Relaxed structures: Pnma PdGe(011) on Pbam Y4C5(100)

2 cells of PdGe(011) on 2 of Y4C5(100), with [01-1] along [001]; the film is strained by +3.5% and +1.5% in the plane and −2.8% along its normal. The learned potential PET-MAD placed the film on the substrate, for up to three pairs of terminations. DFT then relaxed up to 6 Å on each side of the interface, with the rest of the substrate held and the rest of the film rigid, and the same atoms of each slab alone.

The interface (40 C, 32 Ge, 32 Pd and 32 Y atoms), relaxed in r2SCAN+rVV10:
136
Lattice="7.3226 0 0 0 11.9391 0 0 0 38.4" pbc="T T F"
Y 1.835 5.549 6.704
Y 5.496 5.549 6.704
C 1.835 3.21 7.29
C 5.496 3.21 7.29
Y 0.009 8.398 7.673
Y 3.67 8.398 7.673
C 1.832 2.118 7.94
C 5.494 2.118 7.94
C 0.003 6.013 8.204
C 3.665 6.013 8.204
Y 0.002 3.612 8.97
Y 3.663 3.612 8.97
C 1.828 10.061 9.109
C 5.489 10.061 9.109
C 1.84 8.735 9.198
C 5.501 8.735 9.198
Y 1.828 0.486 9.883
Y 5.49 0.486 9.883
Y 1.836 6.481 9.922
Y 5.497 6.481 9.922
C 1.833 2.826 10.647
C 5.494 2.826 10.647
C 1.828 4.129 10.877
C 5.489 4.129 10.877
Y 0.002 9.605 10.863
Y 3.663 9.605 10.863
C 3.66 0.016 11.544
C 7.321 0.016 11.544
C 1.831 7.83 12.196
C 5.492 7.83 12.196
Y 0 2.34 12.258
Y 3.661 2.34 12.258
C 1.831 9.13 12.465
C 5.492 9.13 12.465
Y 1.831 5.461 13.229
Y 5.492 5.461 13.229
Y 1.831 11.431 13.159
Y 5.492 11.431 13.159
C 1.831 3.161 13.924
C 5.492 3.161 13.924
C 5.491 1.878 14.245
Y 3.661 8.297 14.162
Y 7.319 8.296 14.16
C 1.83 1.88 14.268
C 3.663 5.995 14.819
C 7.321 5.992 14.817
Y 0.009 3.665 15.527
Y 3.654 3.665 15.528
C 1.819 10.156 15.541
C 5.488 10.163 15.572
C 1.823 8.848 15.734
C 5.493 8.848 15.723
Y 1.828 6.5 16.502
Y 5.491 6.493 16.477
Y 1.819 0.544 16.576
Y 5.483 0.545 16.586
C 1.83 2.835 17.252
C 5.494 2.849 17.264
C 1.833 4.139 17.256
C 5.496 4.149 17.287
Y 3.654 9.669 17.434
Y 7.312 9.664 17.447
C 3.642 0.066 18.189
C 7.317 0.069 18.198
C 1.825 8.028 18.41
C 5.475 7.967 18.422
Y 0.008 2.503 18.892
Y 3.659 2.508 18.89
C 1.836 9.144 19.076
C 5.46 9.074 19.087
Y 5.454 11.45 19.818
Y 1.806 11.482 19.804
Ge 5.513 2.199 21.146
Ge 1.86 3.047 21.108
Ge 5.547 8.313 21.111
Ge 1.878 8.818 21.135
Pd 3.322 1.123 21.983
Pd 6.993 4.028 21.995
Pd 3.406 7.061 21.985
Pd 0.377 1.146 22.126
Pd 7.041 10.091 22.065
Pd 4.046 3.989 22.152
Pd 0.357 7.119 22.183
Pd 4.011 10.047 22.242
Ge 1.887 5.203 22.771
Ge 5.545 5.912 22.765
Ge 5.539 0.015 22.913
Ge 1.877 11.202 22.92
Ge 3.952 2.299 24.132
Ge 0.295 2.92 24.127
Ge 3.965 8.182 24.12
Ge 0.306 8.84 24.143
Pd 1.821 1.059 24.805
Pd 5.48 4.133 24.814
Pd 1.821 6.999 24.834
Pd 5.495 10.069 24.804
Pd 6.089 1.093 25.139
Pd 2.414 4.099 25.11
Pd 6.09 7.052 25.078
Pd 2.45 10.013 25.092
Ge 0.29 5.226 25.916
Ge 3.967 5.911 25.915
Ge 0.311 11.188 25.925
Ge 3.96 11.861 25.925
Ge 2.279 2.204 27.035
Ge 5.935 2.96 27.033
Ge 2.279 8.173 27.035
Ge 5.935 8.93 27.033
Pd 0.123 1.109 27.832
Pd 3.785 4.055 27.833
Pd 0.123 7.079 27.832
Pd 3.785 10.025 27.833
Pd 4.438 1.129 28.101
Pd 0.775 4.027 28.105
Pd 4.438 7.099 28.101
Pd 0.775 9.996 28.105
Ge 5.936 5.212 28.823
Ge 2.271 5.919 28.821
Ge 5.936 11.181 28.823
Ge 2.271 11.889 28.821
Ge 0.706 2.218 30.119
Ge 4.365 2.939 30.116
Ge 0.706 8.188 30.119
Ge 4.365 8.908 30.116
Pd 5.865 0.993 30.667
Pd 2.206 4.169 30.665
Pd 5.865 6.962 30.667
Pd 2.206 10.138 30.665
Pd 2.929 1.039 30.917
Pd 6.588 4.114 30.913
Pd 2.929 7.008 30.917
Pd 6.588 10.084 30.913
Ge 0.726 0.021 31.72
Ge 4.39 5.13 31.722
Ge 0.726 5.991 31.72
Ge 4.39 11.099 31.722

The strained slab of Pnma PdGe(011) alone (32 Ge and 32 Pd atoms), relaxed in r2SCAN+rVV10:
64
Lattice="7.3226 0 0 0 11.9391 0 0 0 24" pbc="T T F"
Ge 5.473 2.191 6.699
Ge 1.812 3.031 6.699
Ge 5.473 8.161 6.699
Ge 1.812 9.001 6.699
Pd 3.267 1.174 7.582
Pd 6.928 4.048 7.583
Pd 3.267 7.144 7.582
Pd 6.928 10.017 7.583
Pd 0.353 1.213 7.772
Pd 4.015 4.009 7.772
Pd 0.353 7.183 7.772
Pd 4.015 9.979 7.772
Ge 1.832 5.227 8.298
Ge 5.493 5.965 8.298
Ge 1.832 11.197 8.298
Ge 5.493 11.935 8.298
Ge 3.936 2.278 9.68
Ge 0.275 2.944 9.681
Ge 3.936 8.247 9.68
Ge 0.275 8.913 9.681
Pd 1.79 1.076 10.343
Pd 5.452 4.145 10.341
Pd 1.79 7.045 10.343
Pd 5.452 10.115 10.341
Pd 6.056 1.112 10.608
Pd 2.395 4.109 10.608
Pd 6.056 7.082 10.608
Pd 2.395 10.079 10.608
Ge 0.265 5.252 11.435
Ge 3.926 5.938 11.432
Ge 0.265 11.221 11.435
Ge 3.926 11.908 11.432
Ge 2.233 2.234 12.563
Ge 5.889 2.99 12.561
Ge 2.233 8.203 12.563
Ge 5.889 8.959 12.561
Pd 0.077 1.139 13.36
Pd 3.739 4.085 13.361
Pd 0.077 7.109 13.36
Pd 3.739 10.054 13.361
Pd 4.392 1.159 13.629
Pd 0.729 4.056 13.633
Pd 4.392 7.129 13.629
Pd 0.729 10.026 13.633
Ge 2.225 5.949 14.349
Ge 2.225 11.919 14.349
Ge 5.89 5.241 14.351
Ge 5.89 11.211 14.351
Ge 0.661 2.248 15.647
Ge 4.319 2.968 15.644
Ge 0.661 8.218 15.647
Ge 4.319 8.938 15.644
Pd 5.819 1.022 16.195
Pd 2.161 4.198 16.193
Pd 5.819 6.992 16.195
Pd 2.161 10.168 16.193
Pd 2.883 1.069 16.445
Pd 6.542 4.144 16.441
Pd 2.883 7.038 16.445
Pd 6.542 10.114 16.441
Ge 0.68 0.051 17.248
Ge 0.68 6.021 17.248
Ge 4.344 5.159 17.251
Ge 4.344 11.129 17.251
